Relaxed surfaces of Zr3Cu3O (Fd-3m)

Miller indices refer to the conventional cell with roughly a = 11.9 Å. A slab's termination, or an adsorbate's site, needn't be the most stable one. Unless it was free, the lattice is the bulk crystal's, which may come from another functional.

A (111) slab (24 Cu, 8 O and 24 Zr atoms), relaxed in r2SCAN with the first 28 atoms held:
56
Lattice="8.3664 0 0 -4.1832 7.2455 0 0 0 27.1304" pbc="T T F"
Zr 0.548 2.731 6.443
Zr 3.635 2.731 6.443
Zr 2.092 5.405 6.443
O 2.092 1.145 6.649
Cu 6.275 1.208 6.6
O -0.054 4.862 6.649
O 4.237 4.862 6.649
Zr -2.092 4.205 7.228
Zr -3.679 6.954 7.228
Zr -0.505 6.954 7.228
Cu -0.771 1.97 8.696
Cu 4.954 1.97 8.696
Cu 2.092 6.929 8.696
Zr 2.092 1.711 8.966
Zr 0.436 4.579 8.966
Zr 3.747 4.579 8.966
Cu -2.092 6.038 9.328
Cu 0 0 10.146
Cu 4.183 0 10.146
Cu -2.092 3.623 10.146
O 2.092 3.623 10.146
Cu 6.275 1.208 10.941
Zr 0.458 2.679 11.373
Zr 3.725 2.679 11.373
Zr 2.092 5.509 11.373
Cu 2.092 0.347 11.549
Cu -0.745 5.261 11.549
Cu 4.928 5.261 11.549
Zr 4.664 0.277 13.09
Zr 7.886 0.277 13.09
Zr 6.275 3.068 13.09
Cu -2.092 6.038 13.545
O -0.002 2.414 13.571
O 4.185 2.414 13.571
O 2.092 6.04 13.571
Zr 2.092 1.726 14.052
Zr 0.449 4.571 14.052
Zr 3.734 4.571 14.052
Cu -2.092 4.477 15.54
Cu -3.443 6.818 15.54
Cu -0.74 6.818 15.54
Zr -0.488 2.134 15.798
Zr 4.671 2.134 15.798
Zr 2.092 6.601 15.798
Cu 2.092 3.623 16.115
Cu 2.092 1.193 16.926
Cu -0.013 4.838 16.926
Cu 4.196 4.838 16.926
O 6.275 1.208 17.22
Cu -2.092 6.038 17.575
Zr 4.488 0.176 18.143
Zr 8.062 0.176 18.143
Zr 6.275 3.271 18.143
Cu 0.763 2.856 18.159
Cu 3.42 2.856 18.159
Cu 2.092 5.157 18.159

A (111) slab with O added as an adsorbate (24 Cu, 9 O and 24 Zr atoms), relaxed in r2SCAN with the first 28 atoms held:
57
Lattice="8.3664 0 0 -4.1832 7.2455 0 0 0 27.1304" pbc="T T F"
Zr 4.492 0.178 6.494
Zr 8.058 0.178 6.494
Cu 0.761 2.855 6.477
Cu 3.422 2.855 6.477
Zr 6.275 3.267 6.494
Cu 2.092 5.159 6.477
Cu -2.092 6.038 7.057
O 6.275 1.208 7.427
Cu 2.092 1.193 7.71
Cu -0.012 4.838 7.71
Cu 4.196 4.838 7.71
Cu 2.092 3.623 8.517
Zr -0.489 2.133 8.845
Zr 4.672 2.133 8.845
Zr 2.092 6.603 8.845
Cu -2.092 4.475 9.091
Cu -3.445 6.82 9.091
Cu -0.738 6.82 9.091
Zr 2.092 1.736 10.589
Zr 0.458 4.566 10.589
Zr 3.725 4.566 10.589
O 0 2.415 11.069
O 4.183 2.415 11.069
Cu -2.092 6.038 11.069
O 2.092 6.038 11.069
Zr 4.641 0.264 11.549
Zr 7.909 0.264 11.549
Zr 6.275 3.094 11.549
Cu 2.091 0.345 13.083
Cu -0.747 5.262 13.083
Cu 4.93 5.262 13.083
Zr 0.466 2.684 13.263
Zr 3.717 2.684 13.263
Zr 2.092 5.5 13.263
Cu 6.275 1.208 13.696
Cu 4.193 0.006 14.483
Cu 8.357 0.006 14.483
O 2.091 3.623 14.507
Cu 6.275 3.612 14.483
Cu -2.092 6.038 15.275
Zr 2.091 1.729 15.695
Zr 0.451 4.57 15.695
Zr 3.732 4.57 15.695
Cu -0.766 1.973 15.942
Cu 4.949 1.973 15.941
Cu 2.092 6.923 15.941
Zr -2.092 4.218 17.391
Zr -3.669 6.949 17.389
Zr -0.514 6.95 17.388
O 2.092 1.142 17.979
Cu 6.275 1.209 18.041
O -0.057 4.864 17.979
O 4.24 4.864 17.978
Zr 0.515 2.713 18.255
Zr 3.667 2.714 18.254
Zr 2.091 5.443 18.254
O 2.091 3.623 19.284

A (111) slab with O added as an adsorbate (24 Cu, 9 O and 24 Zr atoms), relaxed in r2SCAN with the first 28 atoms held:
57
Lattice="8.3664 0 0 -4.1832 7.2455 0 0 0 27.1304" pbc="T T F"
Zr 0.548 2.731 6.443
Zr 3.635 2.731 6.443
Zr 2.092 5.405 6.443
O 2.092 1.145 6.649
Cu 6.275 1.208 6.6
O -0.054 4.862 6.649
O 4.237 4.862 6.649
Zr -2.092 4.205 7.228
Zr -3.679 6.954 7.228
Zr -0.505 6.954 7.228
Cu -0.771 1.97 8.696
Cu 4.954 1.97 8.696
Cu 2.092 6.929 8.696
Zr 2.092 1.711 8.966
Zr 0.436 4.579 8.966
Zr 3.747 4.579 8.966
Cu -2.092 6.038 9.328
Cu 0 0 10.146
Cu 4.183 0 10.146
Cu -2.092 3.623 10.146
O 2.092 3.623 10.146
Cu 6.275 1.208 10.941
Zr 0.458 2.679 11.373
Zr 3.725 2.679 11.373
Zr 2.092 5.509 11.373
Cu 2.092 0.347 11.549
Cu -0.745 5.261 11.549
Cu 4.928 5.261 11.549
Zr 4.655 0.272 13.092
Zr 7.893 0.273 13.093
Zr 6.275 3.076 13.093
O -0.005 2.412 13.569
O 4.188 2.412 13.569
Cu -2.092 6.037 13.573
O 2.092 6.044 13.569
Zr 2.092 1.726 14.035
Zr 0.449 4.571 14.036
Zr 3.734 4.57 14.036
Cu -2.091 4.463 15.58
Cu -3.454 6.824 15.58
Cu -0.729 6.824 15.58
Zr -0.471 2.142 15.786
Zr 4.657 2.14 15.785
Zr 2.091 6.584 15.786
Cu 2.092 3.623 16.079
O 6.276 1.207 16.947
Cu 2.091 1.18 16.965
Cu -0.024 4.843 16.966
Cu 4.208 4.843 16.965
Cu -2.091 6.038 17.621
Cu 0.786 2.869 18.135
Cu 3.398 2.868 18.134
Cu 2.092 5.13 18.135
Zr 4.657 0.272 18.282
Zr 7.892 0.273 18.283
Zr 6.274 3.072 18.285
O 6.274 1.205 19.319

A (111) slab with OH added as an adsorbate (24 Cu, 1 H, 9 O and 24 Zr atoms), relaxed in r2SCAN with the first 28 atoms held:
58
Lattice="8.3664 0 0 -4.1832 7.2455 0 0 0 27.1304" pbc="T T F"
Zr 0.548 2.731 6.443
Zr 3.635 2.731 6.443
Zr 2.092 5.405 6.443
O 2.092 1.145 6.649
Cu 6.275 1.208 6.6
O -0.054 4.862 6.649
O 4.237 4.862 6.649
Zr -2.092 4.205 7.228
Zr -3.679 6.954 7.228
Zr -0.505 6.954 7.228
Cu -0.771 1.97 8.696
Cu 4.954 1.97 8.696
Cu 2.092 6.929 8.696
Zr 2.092 1.711 8.966
Zr 0.436 4.579 8.966
Zr 3.747 4.579 8.966
Cu -2.092 6.038 9.328
Cu 0 0 10.146
Cu 4.183 0 10.146
Cu -2.092 3.623 10.146
O 2.092 3.623 10.146
Cu 6.275 1.208 10.941
Zr 0.458 2.679 11.373
Zr 3.725 2.679 11.373
Zr 2.092 5.509 11.373
Cu 2.092 0.347 11.549
Cu -0.745 5.261 11.549
Cu 4.928 5.261 11.549
Zr 4.659 0.275 13.084
Zr 7.89 0.275 13.085
Zr 6.275 3.073 13.084
O -0.007 2.411 13.572
O 4.19 2.411 13.572
Cu -2.092 6.038 13.557
O 2.091 6.046 13.572
Zr 2.091 1.726 14.05
Zr 0.448 4.572 14.051
Zr 3.734 4.571 14.05
Cu -2.092 4.473 15.557
Cu -3.447 6.82 15.557
Cu -0.736 6.821 15.558
Zr -0.481 2.138 15.8
Zr 4.665 2.137 15.799
Zr 2.092 6.594 15.799
Cu 2.092 3.623 16.081
Cu 2.092 1.179 16.958
Cu -0.025 4.845 16.958
Cu 4.208 4.845 16.958
O 6.275 1.208 17.086
Cu -2.092 6.038 17.613
Cu 0.792 2.873 18.141
Cu 3.391 2.873 18.14
Cu 2.092 5.123 18.14
Zr 4.558 0.216 18.192
Zr 7.992 0.216 18.192
Zr 6.275 3.19 18.191
O 6.275 1.209 19.468
H 6.275 1.21 20.431

A (111) slab with OH added as an adsorbate (24 Cu, 1 H, 9 O and 24 Zr atoms), relaxed in r2SCAN with the first 28 atoms held:
58
Lattice="8.3664 0 0 -4.1832 7.2455 0 0 0 27.1304" pbc="T T F"
Zr 4.492 0.178 6.494
Zr 8.058 0.178 6.494
Cu 0.761 2.855 6.477
Cu 3.422 2.855 6.477
Zr 6.275 3.267 6.494
Cu 2.092 5.159 6.477
Cu -2.092 6.038 7.057
O 6.275 1.208 7.427
Cu 2.092 1.193 7.71
Cu -0.012 4.838 7.71
Cu 4.196 4.838 7.71
Cu 2.092 3.623 8.517
Zr -0.489 2.133 8.845
Zr 4.672 2.133 8.845
Zr 2.092 6.603 8.845
Cu -2.092 4.475 9.091
Cu -3.445 6.82 9.091
Cu -0.738 6.82 9.091
Zr 2.092 1.736 10.589
Zr 0.458 4.566 10.589
Zr 3.725 4.566 10.589
O 0 2.415 11.069
O 4.183 2.415 11.069
Cu -2.092 6.038 11.069
O 2.092 6.038 11.069
Zr 4.641 0.264 11.549
Zr 7.909 0.264 11.549
Zr 6.275 3.094 11.549
Cu 2.092 0.346 13.078
Cu -0.747 5.261 13.078
Cu 4.93 5.262 13.078
Zr 0.461 2.682 13.269
Zr 3.722 2.682 13.268
Zr 2.092 5.504 13.268
Cu 6.275 1.208 13.69
Cu 4.187 0.002 14.477
Cu 8.362 0.002 14.477
O 2.092 3.623 14.505
Cu 6.275 3.618 14.478
Cu -2.092 6.038 15.276
Zr 2.092 1.728 15.702
Zr 0.451 4.57 15.702
Zr 3.731 4.569 15.703
Cu -0.778 1.966 15.924
Cu 4.961 1.966 15.924
Cu 2.091 6.937 15.924
Zr -2.092 4.216 17.396
Zr -3.67 6.949 17.396
Zr -0.513 6.949 17.396
O 2.091 1.143 18
O -0.056 4.863 18.001
O 4.239 4.863 18.001
Cu 6.275 1.208 18.059
Zr 0.475 2.689 18.204
Zr 3.709 2.689 18.204
Zr 2.092 5.49 18.204
O 2.092 3.623 19.522
H 2.09 3.622 20.486

A (111) slab with H added as an adsorbate (24 Cu, 1 H, 8 O and 24 Zr atoms), relaxed in r2SCAN with the first 28 atoms held:
57
Lattice="8.3664 0 0 -4.1832 7.2455 0 0 0 27.1304" pbc="T T F"
Zr 4.492 0.178 6.494
Zr 8.058 0.178 6.494
Cu 0.761 2.855 6.477
Cu 3.422 2.855 6.477
Zr 6.275 3.267 6.494
Cu 2.092 5.159 6.477
Cu -2.092 6.038 7.057
O 6.275 1.208 7.427
Cu 2.092 1.193 7.71
Cu -0.012 4.838 7.71
Cu 4.196 4.838 7.71
Cu 2.092 3.623 8.517
Zr -0.489 2.133 8.845
Zr 4.672 2.133 8.845
Zr 2.092 6.603 8.845
Cu -2.092 4.475 9.091
Cu -3.445 6.82 9.091
Cu -0.738 6.82 9.091
Zr 2.092 1.736 10.589
Zr 0.458 4.566 10.589
Zr 3.725 4.566 10.589
O 0 2.415 11.069
O 4.183 2.415 11.069
Cu -2.092 6.038 11.069
O 2.092 6.038 11.069
Zr 4.641 0.264 11.549
Zr 7.909 0.264 11.549
Zr 6.275 3.094 11.549
Cu 2.092 0.342 13.074
Cu -0.75 5.263 13.074
Cu 4.933 5.263 13.075
Zr 0.463 2.683 13.263
Zr 3.72 2.683 13.263
Zr 2.092 5.5 13.262
Cu 6.275 1.207 13.708
Cu 4.184 0 14.475
Cu 8.366 -0.001 14.475
Cu -2.092 3.622 14.475
O 2.092 3.623 14.497
Cu -2.091 6.037 15.302
Zr 2.092 1.707 15.671
Zr 0.435 4.58 15.673
Zr 3.748 4.579 15.674
Cu -0.769 1.971 15.927
Cu 4.952 1.971 15.927
Cu 2.092 6.926 15.927
Zr -2.091 4.184 17.404
Zr -3.696 6.965 17.404
Zr -0.487 6.965 17.404
O 2.092 1.132 17.984
Cu 6.276 1.208 18.013
O -0.065 4.869 17.985
O 4.249 4.869 17.985
Zr 0.566 2.743 18.218
Zr 3.618 2.742 18.219
Zr 2.092 5.389 18.221
H 2.091 3.625 19.437

A (111) slab with H added as an adsorbate (24 Cu, 1 H, 8 O and 24 Zr atoms), relaxed in r2SCAN with the first 28 atoms held:
57
Lattice="8.3664 0 0 -4.1832 7.2455 0 0 0 27.1304" pbc="T T F"
Zr 0.548 2.731 6.443
Zr 3.635 2.731 6.443
Zr 2.092 5.405 6.443
O 2.092 1.145 6.649
Cu 6.275 1.208 6.6
O -0.054 4.862 6.649
O 4.237 4.862 6.649
Zr -2.092 4.205 7.228
Zr -3.679 6.954 7.228
Zr -0.505 6.954 7.228
Cu -0.771 1.97 8.696
Cu 4.954 1.97 8.696
Cu 2.092 6.929 8.696
Zr 2.092 1.711 8.966
Zr 0.436 4.579 8.966
Zr 3.747 4.579 8.966
Cu -2.092 6.038 9.328
Cu 0 0 10.146
Cu 4.183 0 10.146
Cu -2.092 3.623 10.146
O 2.092 3.623 10.146
Cu 6.275 1.208 10.941
Zr 0.458 2.679 11.373
Zr 3.725 2.679 11.373
Zr 2.092 5.509 11.373
Cu 2.092 0.347 11.549
Cu -0.745 5.261 11.549
Cu 4.928 5.261 11.549
Zr 4.66 0.275 13.086
Zr 7.89 0.275 13.086
Zr 6.275 3.074 13.085
O -0.005 2.412 13.572
O 4.188 2.412 13.572
Cu -2.092 6.038 13.56
O 2.092 6.044 13.572
Zr 2.092 1.73 14.044
Zr 0.453 4.569 14.043
Zr 3.731 4.569 14.043
Cu -2.092 4.469 15.554
Cu -3.45 6.822 15.554
Cu -0.733 6.822 15.554
Zr -0.478 2.139 15.799
Zr 4.661 2.139 15.799
Zr 2.092 6.587 15.801
Cu 2.092 3.622 16.114
Cu 2.092 1.178 16.951
Cu -0.025 4.844 16.951
Cu 4.208 4.844 16.951
O 6.275 1.206 17.072
Cu -2.092 6.037 17.604
Zr 4.594 0.237 18.207
Zr 7.955 0.237 18.207
Cu 0.774 2.861 18.157
Cu 3.41 2.861 18.157
Zr 6.275 3.147 18.207
Cu 2.092 5.144 18.157
H 6.275 1.209 19.383

A (111) slab with H added as an adsorbate (24 Cu, 1 H, 8 O and 24 Zr atoms), relaxed in r2SCAN with the first 28 atoms held:
57
Lattice="8.3664 0 0 -4.1832 7.2455 0 0 0 27.1304" pbc="T T F"
Zr 4.492 0.178 6.494
Zr 8.058 0.178 6.494
Cu 0.761 2.855 6.477
Cu 3.422 2.855 6.477
Zr 6.275 3.267 6.494
Cu 2.092 5.159 6.477
Cu -2.092 6.038 7.057
O 6.275 1.208 7.427
Cu 2.092 1.193 7.71
Cu -0.012 4.838 7.71
Cu 4.196 4.838 7.71
Cu 2.092 3.623 8.517
Zr -0.489 2.133 8.845
Zr 4.672 2.133 8.845
Zr 2.092 6.603 8.845
Cu -2.092 4.475 9.091
Cu -3.445 6.82 9.091
Cu -0.738 6.82 9.091
Zr 2.092 1.736 10.589
Zr 0.458 4.566 10.589
Zr 3.725 4.566 10.589
O 0 2.415 11.069
O 4.183 2.415 11.069
Cu -2.092 6.038 11.069
O 2.092 6.038 11.069
Zr 4.641 0.264 11.549
Zr 7.909 0.264 11.549
Zr 6.275 3.094 11.549
Cu 2.092 0.341 13.074
Cu -0.751 5.264 13.074
Cu 4.934 5.264 13.074
Zr 0.461 2.681 13.264
Zr 3.723 2.681 13.264
Zr 2.092 5.505 13.264
Cu 6.275 1.207 13.697
Cu 4.189 0.003 14.487
Cu 8.36 0.003 14.487
O 2.092 3.622 14.488
Cu 6.275 3.616 14.488
Cu -2.092 6.038 15.282
Zr 2.092 1.704 15.674
Zr 0.43 4.582 15.674
Zr 3.753 4.582 15.674
Cu -0.775 1.968 15.94
Cu 4.959 1.968 15.94
Cu 2.092 6.933 15.941
Zr -2.092 4.213 17.414
Zr -3.673 6.951 17.413
Zr -0.511 6.951 17.413
O 2.092 1.226 17.975
Cu 6.275 1.208 18.044
O 0.016 4.822 17.975
O 4.167 4.822 17.975
Zr 0.515 2.713 18.197
Zr 3.668 2.713 18.197
Zr 2.092 5.443 18.198
H -2.092 6.038 18.36

A (111) slab with H added as an adsorbate (24 Cu, 1 H, 8 O and 24 Zr atoms), relaxed in r2SCAN with the first 28 atoms held:
57
Lattice="8.3664 0 0 -4.1832 7.2455 0 0 0 27.1304" pbc="T T F"
Zr 0.548 2.731 6.443
Zr 3.635 2.731 6.443
Zr 2.092 5.405 6.443
O 2.092 1.145 6.649
Cu 6.275 1.208 6.6
O -0.054 4.862 6.649
O 4.237 4.862 6.649
Zr -2.092 4.205 7.228
Zr -3.679 6.954 7.228
Zr -0.505 6.954 7.228
Cu -0.771 1.97 8.696
Cu 4.954 1.97 8.696
Cu 2.092 6.929 8.696
Zr 2.092 1.711 8.966
Zr 0.436 4.579 8.966
Zr 3.747 4.579 8.966
Cu -2.092 6.038 9.328
Cu 0 0 10.146
Cu 4.183 0 10.146
Cu -2.092 3.623 10.146
O 2.092 3.623 10.146
Cu 6.275 1.208 10.941
Zr 0.458 2.679 11.373
Zr 3.725 2.679 11.373
Zr 2.092 5.509 11.373
Cu 2.092 0.347 11.549
Cu -0.745 5.261 11.549
Cu 4.928 5.261 11.549
Zr 4.669 0.281 13.095
Zr 7.88 0.281 13.095
Zr 6.275 3.061 13.095
Cu -2.092 6.038 13.538
O -0.001 2.415 13.582
O 4.184 2.415 13.582
O 2.092 6.039 13.582
Zr 2.092 1.723 14.036
Zr 0.446 4.573 14.036
Zr 3.737 4.573 14.036
Cu -2.092 4.488 15.554
Cu -3.434 6.813 15.554
Cu -0.749 6.813 15.554
Zr -0.479 2.139 15.829
Zr 4.662 2.139 15.829
Zr 2.092 6.591 15.829
Cu 2.092 3.623 16.096
Cu 2.092 1.217 16.881
Cu 0.008 4.826 16.881
Cu 4.175 4.826 16.881
O 6.275 1.208 17.264
Cu -2.092 6.038 17.581
Zr 4.455 0.157 18.156
Zr 8.095 0.157 18.156
Cu 0.763 2.856 18.156
Cu 3.42 2.856 18.156
Zr 6.275 3.309 18.156
Cu 2.092 5.157 18.156
H -2.092 6.038 19.126

A (111) slab with CH3 added as an adsorbate (1 C, 24 Cu, 3 H, 8 O and 24 Zr atoms), relaxed in r2SCAN with the first 28 atoms held:
60
Lattice="8.3664 0 0 -4.1832 7.2455 0 0 0 27.1304" pbc="T T F"
Zr 4.492 0.178 6.494
Zr 8.058 0.178 6.494
Cu 0.761 2.855 6.477
Cu 3.422 2.855 6.477
Zr 6.275 3.267 6.494
Cu 2.092 5.159 6.477
Cu -2.092 6.038 7.057
O 6.275 1.208 7.427
Cu 2.092 1.193 7.71
Cu -0.012 4.838 7.71
Cu 4.196 4.838 7.71
Cu 2.092 3.623 8.517
Zr -0.489 2.133 8.845
Zr 4.672 2.133 8.845
Zr 2.092 6.603 8.845
Cu -2.092 4.475 9.091
Cu -3.445 6.82 9.091
Cu -0.738 6.82 9.091
Zr 2.092 1.736 10.589
Zr 0.458 4.566 10.589
Zr 3.725 4.566 10.589
O 0 2.415 11.069
O 4.183 2.415 11.069
Cu -2.092 6.038 11.069
O 2.092 6.038 11.069
Zr 4.641 0.264 11.549
Zr 7.909 0.264 11.549
Zr 6.275 3.094 11.549
Cu 2.092 0.343 13.073
Cu -0.749 5.263 13.073
Cu 4.932 5.263 13.074
Zr 0.459 2.681 13.268
Zr 3.723 2.682 13.267
Zr 2.092 5.505 13.266
Cu 6.275 1.207 13.704
Cu -2.092 3.624 14.476
O 2.091 3.622 14.5
Cu -4.183 7.245 14.476
Cu -0.001 7.245 14.476
Cu -2.092 6.038 15.303
Zr 2.092 1.709 15.676
Zr 0.436 4.579 15.679
Zr 3.746 4.578 15.68
Cu -0.774 1.968 15.925
Cu 4.958 1.969 15.925
Cu 2.092 6.933 15.926
Zr -2.092 4.193 17.414
Zr -3.69 6.961 17.413
Zr -0.493 6.962 17.413
O 2.092 1.127 17.991
Cu 6.275 1.208 18.035
O -0.07 4.872 17.992
O 4.253 4.872 17.993
Zr 0.542 2.729 18.191
Zr 3.642 2.729 18.191
Zr 2.091 5.415 18.192
C 2.091 3.623 20.015
H 1.227 3.126 20.5
H 2.954 3.123 20.501
H 2.093 4.62 20.501

A (111) slab with CH3 added as an adsorbate (1 C, 24 Cu, 3 H, 8 O and 24 Zr atoms), relaxed in r2SCAN with the first 28 atoms held:
60
Lattice="8.3664 0 0 -4.1832 7.2455 0 0 0 27.1304" pbc="T T F"
Zr 0.548 2.731 6.443
Zr 3.635 2.731 6.443
Zr 2.092 5.405 6.443
O 2.092 1.145 6.649
Cu 6.275 1.208 6.6
O -0.054 4.862 6.649
O 4.237 4.862 6.649
Zr -2.092 4.205 7.228
Zr -3.679 6.954 7.228
Zr -0.505 6.954 7.228
Cu -0.771 1.97 8.696
Cu 4.954 1.97 8.696
Cu 2.092 6.929 8.696
Zr 2.092 1.711 8.966
Zr 0.436 4.579 8.966
Zr 3.747 4.579 8.966
Cu -2.092 6.038 9.328
Cu 0 0 10.146
Cu 4.183 0 10.146
Cu -2.092 3.623 10.146
O 2.092 3.623 10.146
Cu 6.275 1.208 10.941
Zr 0.458 2.679 11.373
Zr 3.725 2.679 11.373
Zr 2.092 5.509 11.373
Cu 2.092 0.347 11.549
Cu -0.745 5.261 11.549
Cu 4.928 5.261 11.549
Zr 4.66 0.275 13.088
Zr 7.89 0.275 13.088
Zr 6.275 3.073 13.087
O -0.005 2.412 13.57
O 4.189 2.412 13.57
Cu -2.091 6.038 13.556
O 2.092 6.044 13.571
Zr 2.092 1.726 14.047
Zr 0.449 4.572 14.048
Zr 3.735 4.572 14.048
Cu -2.091 4.474 15.556
Cu -3.446 6.821 15.556
Cu -0.736 6.821 15.556
Zr -0.474 2.142 15.802
Zr 4.658 2.142 15.802
Zr 2.092 6.586 15.803
Cu 2.092 3.623 16.096
Cu 2.092 1.179 16.954
Cu -0.025 4.846 16.955
Cu 4.209 4.846 16.955
O 6.275 1.208 17.093
Cu -2.091 6.039 17.608
Cu 0.785 2.869 18.149
Cu 3.399 2.869 18.149
Cu 2.092 5.133 18.15
Zr 4.569 0.224 18.193
Zr 7.982 0.224 18.193
Zr 6.276 3.177 18.193
C 6.276 1.212 19.967
H 5.419 0.716 20.46
H 7.133 0.716 20.463
H 6.276 2.201 20.465

A (111) slab with CH3 added as an adsorbate (1 C, 24 Cu, 3 H, 8 O and 24 Zr atoms), relaxed in r2SCAN with the first 28 atoms held:
60
Lattice="8.3664 0 0 -4.1832 7.2455 0 0 0 27.1304" pbc="T T F"
Zr 0.548 2.731 6.443
Zr 3.635 2.731 6.443
Zr 2.092 5.405 6.443
O 2.092 1.145 6.649
Cu 6.275 1.208 6.6
O -0.054 4.862 6.649
O 4.237 4.862 6.649
Zr -2.092 4.205 7.228
Zr -3.679 6.954 7.228
Zr -0.505 6.954 7.228
Cu -0.771 1.97 8.696
Cu 4.954 1.97 8.696
Cu 2.092 6.929 8.696
Zr 2.092 1.711 8.966
Zr 0.436 4.579 8.966
Zr 3.747 4.579 8.966
Cu -2.092 6.038 9.328
Cu 0 0 10.146
Cu 4.183 0 10.146
Cu -2.092 3.623 10.146
O 2.092 3.623 10.146
Cu 6.275 1.208 10.941
Zr 0.458 2.679 11.373
Zr 3.725 2.679 11.373
Zr 2.092 5.509 11.373
Cu 2.092 0.347 11.549
Cu -0.745 5.261 11.549
Cu 4.928 5.261 11.549
Zr 4.657 0.273 13.079
Zr 7.888 0.276 13.089
Zr 6.274 3.07 13.089
O -0.006 2.412 13.571
O 4.188 2.41 13.572
Cu -2.092 6.038 13.554
O 2.09 6.044 13.572
Zr 3.725 4.566 14.045
Zr 2.091 1.72 14.052
Zr 0.444 4.574 14.052
Cu -2.094 4.477 15.553
Cu -3.445 6.817 15.553
Cu -0.733 6.822 15.562
Zr -0.478 2.139 15.804
Zr 4.667 2.134 15.799
Zr 2.09 6.598 15.799
Cu 2.086 3.619 16.081
Cu 4.211 4.846 16.95
Cu 2.088 1.178 16.955
Cu -0.028 4.842 16.955
O 6.281 1.211 17.111
Cu -2.089 6.04 17.609
Cu 3.384 2.875 18.126
Cu 2.09 5.116 18.126
Zr 4.578 0.228 18.22
Zr 8.008 0.2 18.165
Cu 0.779 2.865 18.153
Zr 6.269 3.212 18.165
C 6.118 1.117 19.99
H 7.044 1.652 20.273
H 6.199 0.162 20.53
H 5.331 1.665 20.53

A (111) slab with H added as an adsorbate (24 Cu, 1 H, 8 O and 24 Zr atoms), relaxed in RPBE with the first 39 atoms held:
57
Lattice="8.4893 0 0 -4.2447 7.352 0 0 0 27.3076" pbc="T T F"
Cu -0.747 2.02 6.45
Cu 4.991 2.02 6.45
Cu 2.122 6.989 6.45
Zr 2.122 1.639 6.512
Zr 0.358 4.694 6.512
Zr 3.886 4.694 6.512
Cu -2.122 6.127 7.016
O 2.122 3.676 7.509
Cu -2.122 3.692 7.732
Cu -4.231 7.344 7.732
Cu -0.014 7.344 7.732
Cu 6.367 1.225 8.56
Zr 0.507 2.743 8.905
Zr 3.738 2.743 8.905
Zr 2.122 5.542 8.905
Cu 2.122 0.38 9.143
Cu -0.732 5.324 9.143
Cu 4.977 5.324 9.143
Zr 4.721 0.275 10.672
Zr 8.013 0.275 10.672
Zr 6.367 3.126 10.672
O 0 2.451 11.149
O 4.245 2.451 11.149
Cu -2.122 6.127 11.149
O 2.122 6.127 11.149
Zr 2.122 1.776 11.626
Zr 0.477 4.626 11.626
Zr 3.768 4.626 11.626
Cu -2.122 4.524 13.182
Cu -3.51 6.928 13.182
Cu -0.734 6.928 13.182
Zr -0.477 2.175 13.359
Zr 4.721 2.175 13.359
Zr 2.122 6.677 13.359
Cu 2.122 3.676 13.781
Cu 2.122 1.225 14.615
O 6.367 1.225 14.615
Cu 0 4.901 14.615
Cu 4.245 4.901 14.615
Cu -2.122 6.127 15.468
Zr 4.697 0.261 15.825
Zr 8.037 0.261 15.825
Zr 6.367 3.154 15.825
Cu 0.764 2.891 16.082
Cu 3.481 2.891 16.082
Cu 2.122 5.245 16.082
Zr 2.122 0.642 17.582
Zr -0.506 5.193 17.582
Zr 4.75 5.193 17.582
Cu 2.122 3.676 18.214
O -2.122 3.77 18.179
O -4.163 7.305 18.179
O -0.081 7.305 18.179
Zr -0.59 2.11 18.368
Zr 4.834 2.11 18.368
Zr 2.122 6.808 18.368
H 6.367 1.225 19.586

A (111) slab with H added as an adsorbate (24 Cu, 1 H, 8 O and 24 Zr atoms), relaxed in RPBE with the first 38 atoms held:
57
Lattice="8.4893 0 0 -4.2447 7.352 0 0 0 27.3076" pbc="T T F"
Zr -0.576 2.118 6.473
Zr 4.82 2.118 6.473
Zr 2.122 6.791 6.473
Cu 2.122 3.676 6.574
O -2.122 3.752 6.633
O -4.179 7.314 6.633
O -0.066 7.314 6.633
Zr 2.122 0.619 7.229
Zr -0.525 5.204 7.229
Zr 4.77 5.204 7.229
Cu 0.766 2.893 8.72
Cu 3.478 2.893 8.72
Cu 2.122 5.242 8.72
Zr 4.694 0.259 8.99
Zr 8.04 0.259 8.99
Zr 6.367 3.157 8.99
Cu -2.122 6.127 9.36
Cu 2.122 1.225 10.193
O 6.367 1.225 10.193
Cu 0 4.901 10.193
Cu 4.245 4.901 10.193
Cu 2.122 3.676 11.026
Zr -0.477 2.175 11.449
Zr 4.721 2.175 11.449
Zr 2.122 6.677 11.449
Cu -2.122 4.524 11.626
Cu -3.51 6.928 11.626
Cu -0.734 6.928 11.626
Zr 2.122 1.776 13.182
Zr 0.477 4.626 13.182
Zr 3.768 4.626 13.182
O 0 2.451 13.659
O 4.245 2.451 13.659
Cu -2.122 6.127 13.659
O 2.122 6.127 13.659
Zr 4.721 0.275 14.136
Zr 8.013 0.275 14.136
Zr 6.367 3.126 14.136
Cu 2.122 0.379 15.66
Cu -0.736 5.322 15.673
Cu 4.981 5.322 15.673
Zr 0.509 2.752 15.906
Zr 3.736 2.752 15.906
Zr 2.122 5.51 15.868
Cu 6.367 1.206 16.271
Cu -2.122 3.677 17.086
Cu -4.23 7.337 17.081
Cu -0.014 7.337 17.081
O 2.122 3.678 17.307
Cu -2.122 6.107 17.788
Zr 2.122 1.599 18.264
Zr 0.401 4.725 18.329
Zr 3.844 4.725 18.329
Cu -0.732 2.027 18.366
Cu 4.977 2.027 18.366
Cu 2.122 7.017 18.394
H 2.122 5.392 19.386
